Relaxed structures from a DFT study of Al(C2H5)(acac) adsorbed on Al-terminated θ-CuAl2(001)

They can include metastable forms and reference structures, such as a clean host or a free molecule. Learned potentials proposed many of the starting structures, and made any amorphous part.

A slab (Al81C7Cu30H12O2), relaxed in rev-vdW-DF2 with the first 60 atoms held:
132
Lattice="13.5152 0 0 0 13.5152 0 0 0 25" pbc="T T F"
Al 2.275 0.068 6
Al 5.474 0.428 6
Al 13.447 2.275 6
Al 3.131 2.635 6
Al 7.681 2.771 6
Al 10.88 3.131 6
Al 5.338 4.978 6
Al 8.537 5.338 6
Al 13.087 5.474 6
Al 2.771 5.834 6
Al 10.744 7.681 6
Al 0.428 8.041 6
Al 4.978 8.177 6
Al 8.177 8.537 6
Al 2.635 10.384 6
Al 5.834 10.744 6
Al 10.384 10.88 6
Al 0.068 11.24 6
Al 8.041 13.087 6
Al 11.24 13.447 6
Cu 0 0 7.218
Cu 9.461 1.352 7.218
Cu 5.406 2.703 7.218
Cu 1.352 4.055 7.218
Cu 10.812 5.406 7.218
Cu 6.758 6.758 7.218
Cu 2.703 8.109 7.218
Cu 12.164 9.461 7.218
Cu 8.109 10.812 7.218
Cu 4.055 12.164 7.218
Al 3.987 0.924 8.435
Al 7.186 1.284 8.435
Al 11.736 1.419 8.435
Al 1.419 1.779 8.435
Al 9.393 3.627 8.435
Al 12.591 3.987 8.435
Al 3.627 4.122 8.435
Al 6.826 4.482 8.435
Al 1.284 6.33 8.435
Al 4.482 6.69 8.435
Al 9.033 6.826 8.435
Al 12.232 7.186 8.435
Al 6.69 9.033 8.435
Al 9.889 9.393 8.435
Al 0.924 9.529 8.435
Al 4.122 9.889 8.435
Al 12.096 11.736 8.435
Al 1.779 12.096 8.435
Al 6.33 12.232 8.435
Al 9.529 12.591 8.435
Cu 0 0 9.653
Cu 9.461 1.352 9.653
Cu 5.406 2.703 9.653
Cu 1.352 4.055 9.653
Cu 10.812 5.406 9.653
Cu 6.758 6.758 9.653
Cu 2.703 8.109 9.653
Cu 12.164 9.461 9.653
Cu 8.109 10.812 9.653
Cu 4.055 12.164 9.653
Al 2.276 0.09 10.817
Al 5.499 0.434 10.819
Al 13.423 2.268 10.783
Al 3.115 2.629 10.821
Al 7.693 2.808 10.764
Al 10.901 3.104 10.768
Al 5.309 4.998 10.808
Al 8.547 5.334 10.807
Al 2.771 5.828 10.809
Al 10.728 7.68 10.812
Al 0.423 8.001 10.8
Al 4.993 8.222 10.806
Al 8.199 8.546 10.816
Al 2.619 10.406 10.812
Al 10.404 10.936 10.766
Al 0.08 11.246 10.802
Al 8.025 13.098 10.845
Al 13.079 5.447 10.87
Al 5.84 10.77 10.85
Al 11.23 13.484 10.888
Cu 9.411 1.341 12.072
Cu 5.395 2.739 12.13
Cu 1.293 4.04 12.148
Cu 10.833 5.381 12.141
Cu 6.768 6.784 12.127
Cu 2.712 8.125 12.117
Cu 12.176 9.429 12.101
Cu 8.112 10.839 12.124
Cu 4.061 12.198 12.138
Cu 13.462 0.035 12.165
Al 12.463 3.61 13.036
Al 6.948 4.51 13.009
Al 12.047 11.698 13.014
Al 3.924 0.972 13.086
Al 1.427 1.768 13.108
Al 9.442 3.594 13.087
Al 3.587 4.182 13.089
Al 1.267 6.349 13.098
Al 4.468 6.651 13.073
Al 9.077 6.902 13.084
Al 12.29 7.162 13.088
Al 6.652 9.069 13.092
Al 9.899 9.413 13.085
Al 0.944 9.582 13.069
Al 4.168 9.902 13.089
Al 1.754 12.077 13.085
Al 6.368 12.44 13.052
Al 9.557 12.546 13.153
Al 7.264 1.675 13.284
Al 11.459 1.135 13.521
O 9.334 13.05 14.933
O 7.527 1.546 15.173
C 10.402 0.511 15.314
Al 7.539 13.203 15.331
C 8.559 2.233 15.846
C 9.822 1.745 15.885
H 7.537 4.118 15.902
H 11.76 12.423 15.863
C 11.313 13.323 16.313
H 10.536 2.348 16.455
H 6.822 10.364 16.452
H 12.132 0.476 16.622
C 8.067 3.43 16.583
H 8.456 10.761 17.008
H 8.895 3.974 17.057
C 7.057 12.455 17.082
C 7.387 10.956 17.191
H 10.755 13.014 17.216
H 5.985 12.626 17.28
H 7.346 3.126 17.361
H 7.606 13.025 17.855
H 7.147 10.548 18.186

A slab (Al81C7Cu30H12O2), relaxed in rev-vdW-DF2 with the first 60 atoms held:
132
Lattice="13.5152 0 0 0 13.5152 0 0 0 25" pbc="T T F"
Al 2.275 0.068 6
Al 5.474 0.428 6
Al 13.447 2.275 6
Al 3.131 2.635 6
Al 7.681 2.771 6
Al 10.88 3.131 6
Al 5.338 4.978 6
Al 8.537 5.338 6
Al 13.087 5.474 6
Al 2.771 5.834 6
Al 10.744 7.681 6
Al 0.428 8.041 6
Al 4.978 8.177 6
Al 8.177 8.537 6
Al 2.635 10.384 6
Al 5.834 10.744 6
Al 10.384 10.88 6
Al 0.068 11.24 6
Al 8.041 13.087 6
Al 11.24 13.447 6
Cu 0 0 7.218
Cu 9.461 1.352 7.218
Cu 5.406 2.703 7.218
Cu 1.352 4.055 7.218
Cu 10.812 5.406 7.218
Cu 6.758 6.758 7.218
Cu 2.703 8.109 7.218
Cu 12.164 9.461 7.218
Cu 8.109 10.812 7.218
Cu 4.055 12.164 7.218
Al 3.987 0.924 8.435
Al 7.186 1.284 8.435
Al 11.736 1.419 8.435
Al 1.419 1.779 8.435
Al 9.393 3.627 8.435
Al 12.591 3.987 8.435
Al 3.627 4.122 8.435
Al 6.826 4.482 8.435
Al 1.284 6.33 8.435
Al 4.482 6.69 8.435
Al 9.033 6.826 8.435
Al 12.232 7.186 8.435
Al 6.69 9.033 8.435
Al 9.889 9.393 8.435
Al 0.924 9.529 8.435
Al 4.122 9.889 8.435
Al 12.096 11.736 8.435
Al 1.779 12.096 8.435
Al 6.33 12.232 8.435
Al 9.529 12.591 8.435
Cu 0 0 9.653
Cu 9.461 1.352 9.653
Cu 5.406 2.703 9.653
Cu 1.352 4.055 9.653
Cu 10.812 5.406 9.653
Cu 6.758 6.758 9.653
Cu 2.703 8.109 9.653
Cu 12.164 9.461 9.653
Cu 8.109 10.812 9.653
Cu 4.055 12.164 9.653
Al 0.404 7.984 10.706
Al 5.471 0.441 10.835
Al 13.425 2.253 10.811
Al 3.128 2.604 10.794
Al 7.712 2.805 10.79
Al 10.901 3.115 10.812
Al 5.324 5.005 10.812
Al 8.547 5.339 10.824
Al 13.079 5.461 10.832
Al 2.793 5.83 10.805
Al 10.707 7.689 10.798
Al 4.987 8.192 10.807
Al 8.184 8.539 10.807
Al 2.571 10.393 10.845
Al 5.825 10.732 10.823
Al 10.406 10.92 10.802
Al 8.05 13.108 10.805
Al 11.253 13.428 10.804
Al 2.289 0.045 10.896
Al 0.036 11.229 10.908
Cu 9.468 1.347 12.111
Cu 5.452 2.783 12.081
Cu 1.33 4.065 12.117
Cu 10.819 5.398 12.139
Cu 6.765 6.771 12.119
Cu 2.721 8.119 12.115
Cu 12.117 9.463 12.077
Cu 8.133 10.832 12.103
Cu 4.031 12.14 12.209
Cu 0.024 13.448 12.159
Al 12.276 7.168 13.031
Al 6.472 12.362 13.021
Al 7.19 1.35 13.102
Al 11.731 1.331 13.148
Al 1.453 1.793 13.052
Al 9.383 3.612 13.101
Al 12.546 3.838 13.077
Al 3.624 4.174 13.083
Al 6.92 4.501 13.077
Al 1.266 6.336 13.081
Al 4.486 6.653 13.092
Al 9.054 6.897 13.088
Al 6.743 9.036 13.131
Al 0.794 9.189 13.088
Al 9.871 9.39 13.087
Al 4.25 9.81 13.084
Al 9.692 12.564 13.056
Al 4.051 1.177 13.169
Al 1.723 12.001 13.247
Al 12.147 11.674 13.405
O 1.011 10.544 14.286
Al 4.15 12.598 14.709
O 2.295 12.655 14.918
C 13.316 11.066 15.035
H 12.384 9.096 15.234
C 12.749 9.922 15.864
C 0.218 12.169 15.939
C 1.37 12.864 15.935
H 5.977 11.543 16.174
H 4.107 9.83 16.282
H 1.967 1.36 16.382
C 4.939 11.857 16.374
H 11.896 10.284 16.457
H 13.511 9.526 16.56
H 13.009 12.422 16.716
C 1.765 0.409 16.905
C 4.129 10.693 16.968
H 5.018 12.688 17.1
H 3.081 10.971 17.161
H 2.69 0.13 17.439
H 0.975 0.572 17.648
H 4.558 10.34 17.92

A slab (Al81C7Cu30H12O2), relaxed in rev-vdW-DF2 with the first 60 atoms held:
132
Lattice="13.5152 0 0 0 13.5152 0 0 0 25" pbc="T T F"
Al 2.275 0.068 6
Al 5.474 0.428 6
Al 13.447 2.275 6
Al 3.131 2.635 6
Al 7.681 2.771 6
Al 10.88 3.131 6
Al 5.338 4.978 6
Al 8.537 5.338 6
Al 13.087 5.474 6
Al 2.771 5.834 6
Al 10.744 7.681 6
Al 0.428 8.041 6
Al 4.978 8.177 6
Al 8.177 8.537 6
Al 2.635 10.384 6
Al 5.834 10.744 6
Al 10.384 10.88 6
Al 0.068 11.24 6
Al 8.041 13.087 6
Al 11.24 13.447 6
Cu 0 0 7.218
Cu 9.461 1.352 7.218
Cu 5.406 2.703 7.218
Cu 1.352 4.055 7.218
Cu 10.812 5.406 7.218
Cu 6.758 6.758 7.218
Cu 2.703 8.109 7.218
Cu 12.164 9.461 7.218
Cu 8.109 10.812 7.218
Cu 4.055 12.164 7.218
Al 3.987 0.924 8.435
Al 7.186 1.284 8.435
Al 11.736 1.419 8.435
Al 1.419 1.779 8.435
Al 9.393 3.627 8.435
Al 12.591 3.987 8.435
Al 3.627 4.122 8.435
Al 6.826 4.482 8.435
Al 1.284 6.33 8.435
Al 4.482 6.69 8.435
Al 9.033 6.826 8.435
Al 12.232 7.186 8.435
Al 6.69 9.033 8.435
Al 9.889 9.393 8.435
Al 0.924 9.529 8.435
Al 4.122 9.889 8.435
Al 12.096 11.736 8.435
Al 1.779 12.096 8.435
Al 6.33 12.232 8.435
Al 9.529 12.591 8.435
Cu 0 0 9.653
Cu 9.461 1.352 9.653
Cu 5.406 2.703 9.653
Cu 1.352 4.055 9.653
Cu 10.812 5.406 9.653
Cu 6.758 6.758 9.653
Cu 2.703 8.109 9.653
Cu 12.164 9.461 9.653
Cu 8.109 10.812 9.653
Cu 4.055 12.164 9.653
Al 2.295 0.125 10.767
Al 5.485 0.435 10.803
Al 13.433 2.285 10.845
Al 7.682 2.793 10.817
Al 10.905 3.137 10.818
Al 5.314 4.971 10.783
Al 8.521 5.331 10.821
Al 13.099 5.511 10.764
Al 2.792 5.806 10.768
Al 10.715 7.702 10.808
Al 0.437 8.037 10.806
Al 8.177 8.531 10.809
Al 2.619 10.383 10.812
Al 5.829 10.704 10.8
Al 10.399 10.925 10.807
Al 0.089 11.248 10.816
Al 8.024 13.109 10.811
Al 11.246 13.472 10.849
Al 3.121 2.672 10.887
Al 4.97 8.15 10.87
Cu 0.005 0.025 12.123
Cu 9.466 1.385 12.138
Cu 1.302 4.043 12.073
Cu 10.8 5.442 12.13
Cu 6.699 6.742 12.149
Cu 2.725 8.084 12.14
Cu 12.173 9.487 12.127
Cu 8.118 10.828 12.117
Cu 4.067 12.133 12.101
Cu 5.352 2.739 12.166
Al 3.934 0.888 13.015
Al 11.775 1.624 13.048
Al 4.352 6.309 13.036
Al 12.353 7.212 13.009
Al 7.161 1.268 13.088
Al 9.334 3.673 13.089
Al 6.837 4.47 13.107
Al 1.332 6.298 13.085
Al 8.993 6.884 13.09
Al 6.673 9.052 13.098
Al 9.874 9.353 13.073
Al 0.967 9.601 13.084
Al 4.181 9.865 13.088
Al 12.057 11.772 13.092
Al 1.789 12.111 13.082
Al 6.35 12.287 13.069
Al 9.572 12.606 13.089
Al 1.444 1.735 13.161
Al 12.668 4.372 13.278
Al 3.344 3.835 13.525
O 1.222 2.232 14.949
O 12.931 4.248 15.163
Al 12.942 2.387 15.325
C 2.289 3.215 15.322
C 0.441 4.933 15.845
H 3.654 1.618 15.87
C 1.705 4.447 15.892
H 12.931 6.817 15.901
C 3.206 2.518 16.319
H 10.247 1.24 16.451
H 2.414 5.05 16.468
H 4.024 3.19 16.622
C 13.457 6.127 16.584
C 12.294 1.744 17.065
H 10.412 2.882 17.089
H 0.765 6.669 17.066
H 12.623 0.7 17.207
C 10.766 1.846 17.211
H 2.653 2.21 17.225
H 12.731 5.818 17.355
H 12.798 2.329 17.855
H 10.419 1.499 18.198

A slab (Al81C7Cu30H12O2), relaxed in rev-vdW-DF2 with the first 60 atoms held:
132
Lattice="13.5152 0 0 0 13.5152 0 0 0 25" pbc="T T F"
Al 2.275 0.068 6
Al 5.474 0.428 6
Al 13.447 2.275 6
Al 3.131 2.635 6
Al 7.681 2.771 6
Al 10.88 3.131 6
Al 5.338 4.978 6
Al 8.537 5.338 6
Al 13.087 5.474 6
Al 2.771 5.834 6
Al 10.744 7.681 6
Al 0.428 8.041 6
Al 4.978 8.177 6
Al 8.177 8.537 6
Al 2.635 10.384 6
Al 5.834 10.744 6
Al 10.384 10.88 6
Al 0.068 11.24 6
Al 8.041 13.087 6
Al 11.24 13.447 6
Cu 0 0 7.218
Cu 9.461 1.352 7.218
Cu 5.406 2.703 7.218
Cu 1.352 4.055 7.218
Cu 10.812 5.406 7.218
Cu 6.758 6.758 7.218
Cu 2.703 8.109 7.218
Cu 12.164 9.461 7.218
Cu 8.109 10.812 7.218
Cu 4.055 12.164 7.218
Al 3.987 0.924 8.435
Al 7.186 1.284 8.435
Al 11.736 1.419 8.435
Al 1.419 1.779 8.435
Al 9.393 3.627 8.435
Al 12.591 3.987 8.435
Al 3.627 4.122 8.435
Al 6.826 4.482 8.435
Al 1.284 6.33 8.435
Al 4.482 6.69 8.435
Al 9.033 6.826 8.435
Al 12.232 7.186 8.435
Al 6.69 9.033 8.435
Al 9.889 9.393 8.435
Al 0.924 9.529 8.435
Al 4.122 9.889 8.435
Al 12.096 11.736 8.435
Al 1.779 12.096 8.435
Al 6.33 12.232 8.435
Al 9.529 12.591 8.435
Cu 0 0 9.653
Cu 9.461 1.352 9.653
Cu 5.406 2.703 9.653
Cu 1.352 4.055 9.653
Cu 10.812 5.406 9.653
Cu 6.758 6.758 9.653
Cu 2.703 8.109 9.653
Cu 12.164 9.461 9.653
Cu 8.109 10.812 9.653
Cu 4.055 12.164 9.653
Al 2.272 0.094 10.807
Al 5.491 0.426 10.807
Al 13.444 2.267 10.818
Al 3.135 2.62 10.811
Al 7.695 2.758 10.817
Al 10.922 3.102 10.786
Al 5.344 4.994 10.844
Al 8.526 5.288 10.768
Al 13.122 5.475 10.788
Al 2.799 5.818 10.791
Al 10.713 7.722 10.797
Al 0.425 8.014 10.785
Al 4.988 8.205 10.828
Al 2.609 10.397 10.775
Al 5.809 10.735 10.781
Al 10.374 10.864 10.802
Al 0.081 11.229 10.807
Al 8.014 13.082 10.811
Al 11.227 13.4 10.816
Al 8.169 8.553 10.938
Cu 9.464 1.33 12.126
Cu 5.423 2.707 12.135
Cu 1.375 4.027 12.11
Cu 10.885 5.366 12.08
Cu 2.68 8.105 12.089
Cu 12.158 9.435 12.12
Cu 8.087 10.804 12.136
Cu 4.023 12.204 12.086
Cu 13.503 13.503 12.134
Cu 6.775 6.792 12.243
Al 9.228 6.848 12.911
Al 6.981 4.4 13.044
Al 12.397 7.12 12.978
Al 3.963 0.942 13.095
Al 7.167 1.198 13.091
Al 11.748 1.474 13.083
Al 1.47 1.749 13.091
Al 9.465 3.615 13.093
Al 12.629 3.94 13.098
Al 3.648 4.157 13.085
Al 1.343 6.287 13.122
Al 4.401 6.655 13.081
Al 6.475 9.221 13.138
Al 0.928 9.552 13.075
Al 3.983 9.956 13.086
Al 12.065 11.727 13.079
Al 1.757 12.041 13.075
Al 6.285 12.246 13.086
Al 9.552 12.578 13.082
Al 10.001 9.73 13.312
O 8.995 7.339 14.673
Al 7.167 6.92 14.768
O 6.703 8.711 14.95
C 9.637 8.638 15.088
H 11.584 7.657 15.265
C 10.89 8.269 15.866
C 7.389 9.501 15.884
C 8.73 9.45 15.934
H 5.862 5.175 16.138
H 5.874 10.996 16.101
H 11.436 9.177 16.169
H 8.281 4.362 16.309
C 6.688 5.869 16.369
H 9.226 10.099 16.662
C 6.488 10.329 16.732
H 10.632 7.687 16.768
C 7.862 5.107 17.005
H 6.27 6.596 17.092
H 8.684 5.784 17.282
H 5.788 9.693 17.296
H 7.063 10.942 17.437
H 7.555 4.567 17.916
